Relaxed point defects in Zn2PN3 (Cmc21)

Each is one defect in a periodic cell, named by the atoms that it adds and removes. Nearby atoms may have rearranged, and its site needn't be the most stable one. Unless it was free, the lattice is the bulk crystal's, which may come from another functional.

One Zn vacancy (N96P32Zn63, charge -2), relaxed in r2SCAN:
191
Lattice="-9.329 0 9.8626 9.329 0 9.8626 -9.329 10.8953 0" pbc="T T T"
N -4.662 6.091 1.638
N -1.339 1.068 1.997
N -3.318 3.794 1.996
Zn -7.789 10.065 2.323
P 0.03 1.837 2.391
P -4.661 4.579 2.399
Zn -3.102 1.854 2.459
Zn -6.209 7.316 2.452
Zn -10.848 10.031 2.451
N -0.044 2.102 4.126
N -4.668 4.805 4.103
N -9.336 7.521 4.103
N -7.979 9.815 4.419
N -3.322 1.659 4.457
N -1.357 4.399 4.462
N -6.013 7.103 4.454
N -3.327 7.109 4.459
N -10.671 9.826 4.456
Zn 1.536 0.874 4.846
P -9.317 9.045 4.847
P -4.664 0.873 4.876
Zn -1.53 0.874 4.92
Zn -6.208 3.583 4.948
Zn -3.129 3.592 4.935
P -0.017 3.599 4.868
Zn -7.793 6.317 4.923
P -4.669 6.318 4.864
Zn -1.539 6.328 4.92
Zn -3.118 9.046 4.935
Zn -6.203 9.054 4.899
N 4.676 0.646 6.565
N -4.655 0.652 6.571
N -0.005 3.379 6.577
N -4.666 6.091 6.568
N -9.32 8.819 6.562
N -1.337 1.072 6.921
N 1.355 1.077 6.887
N -6.02 3.796 6.927
N -3.33 3.792 6.93
N -10.674 6.527 6.925
N -7.982 6.519 6.918
N -1.352 6.51 6.908
N -12.645 9.245 6.918
N -6 9.244 6.91
N -3.31 9.241 6.926
P 0.012 1.855 7.317
P -4.677 4.576 7.341
P -9.324 7.308 7.325
P -0.011 7.299 7.337
P -13.987 10.04 7.337
P -4.655 10.029 7.324
Zn -3.125 1.854 7.414
Zn 3.137 1.855 7.372
Zn -10.864 4.586 7.417
Zn -7.802 4.577 7.399
Zn -1.548 4.58 7.401
Zn 1.536 4.584 7.394
Zn -12.459 7.313 7.4
Zn -6.2 7.309 7.388
Zn -3.126 7.304 7.401
Zn -10.86 10.032 7.385
Zn -7.783 10.041 7.368
Zn -6.255 1.858 7.499
N -9.452 2.149 8.988
N 0.032 2.077 9.026
N -4.666 4.805 9.038
N -9.315 7.531 9.032
N -0.055 7.478 9.036
N -13.96 10.264 9.032
N -4.657 10.252 9.031
N -3.235 1.627 9.405
N 6.039 1.643 9.402
N -5.918 1.7 9.403
N 3.34 1.657 9.377
N -10.681 4.436 9.415
N -7.998 4.379 9.386
N -1.344 4.362 9.392
N 1.353 4.382 9.392
N -12.65 7.116 9.393
N -6.013 7.102 9.386
N -3.325 7.102 9.394
N -10.656 9.819 9.382
N -7.966 9.828 9.375
N -1.334 9.806 9.39
P -4.635 0.9 9.788
P 4.687 0.871 9.792
P -9.348 3.582 9.781
P 0.009 3.589 9.79
P -13.993 6.324 9.795
P -4.669 6.31 9.793
Zn 1.53 6.334 9.848
P -9.31 9.042 9.789
P 0.023 9.018 9.793
Zn -1.49 0.854 9.868
Zn 1.566 0.867 9.855
Zn 7.907 0.856 9.862
Zn -6.262 3.532 9.889
Zn -3.137 3.568 9.854
Zn 3.139 3.592 9.853
Zn 6.228 3.583 9.861
Zn -10.868 6.344 9.876
Zn -7.789 6.3 9.862
Zn -1.547 6.3 9.865
Zn -6.186 9.039 9.857
Zn -3.104 9.04 9.866
Zn -15.529 9.093 9.864
Zn -12.454 9.059 9.859
N -4.621 0.646 11.505
N 4.668 0.642 11.499
N -9.343 3.367 11.495
N 0.009 3.364 11.496
N -4.666 6.093 11.5
N -9.309 8.82 11.496
N -0.025 8.794 11.507
N -7.978 1.072 11.944
N -1.324 1.065 11.864
N 1.362 1.072 11.851
N -6.02 3.803 11.873
N -3.328 3.792 11.853
N 3.322 3.794 11.851
N -10.671 6.531 11.871
N -7.98 6.517 11.859
N -1.351 6.498 11.863
N 1.342 6.514 11.852
N -15.311 9.239 11.862
N -12.626 9.241 11.858
N -6.006 9.242 11.855
N -3.317 9.24 11.861
Zn -6.223 1.825 12.227
Zn -3.12 1.852 12.322
P 0.017 1.855 12.265
Zn 3.144 1.858 12.33
Zn -10.852 4.574 12.317
Zn -7.813 4.566 12.32
P -4.673 4.578 12.263
Zn -1.542 4.566 12.321
Zn 1.54 4.583 12.321
Zn -12.461 7.309 12.329
P -9.32 7.309 12.266
Zn -6.2 7.305 12.333
Zn -3.127 7.302 12.327
P -0.007 7.297 12.26
P -13.973 10.035 12.255
Zn -10.85 10.026 12.329
Zn -7.781 10.034 12.342
P -4.66 10.028 12.265
N 0.013 2.085 13.962
N -4.66 4.81 13.97
N -9.316 7.534 13.969
N -13.971 10.257 13.964
N -4.666 10.255 13.969
N -5.99 1.659 14.297
N -3.301 1.658 14.319
N 3.32 1.654 14.32
N -7.995 4.384 14.324
N -1.345 4.379 14.312
N 1.346 4.381 14.314
N -6.009 7.111 14.328
N -3.319 7.105 14.324
N -10.663 9.821 14.321
N -7.982 9.833 14.328
P -4.654 0.879 14.717
P 0.001 3.595 14.729
P -4.664 6.321 14.732
Zn -1.522 0.864 14.791
Zn 1.544 0.869 14.827
Zn -6.21 3.581 14.767
Zn -3.123 3.59 14.799
Zn -7.789 6.314 14.801
Zn -1.535 6.313 14.794
P -9.32 9.041 14.75
Zn -6.21 9.048 14.821
Zn -3.122 9.045 14.79
N -0.015 3.381 16.421
N -4.665 6.097 16.435
N -9.332 8.811 16.441
N -1.344 1.065 16.766
N 1.33 1.103 16.79
N -6.009 3.799 16.777
N -3.318 3.796 16.791
N -7.986 6.519 16.791
N -6.014 9.268 16.802
P -0.019 1.873 17.228
P -4.665 4.582 17.193
Zn -3.104 1.853 17.274
Zn -6.219 7.337 17.275
Zn -10.848 10.035 17.271
Zn -7.766 10.132 17.405
N -4.659 4.808 18.897
N -6.006 7.11 19.261
N -7.971 9.733 19.287
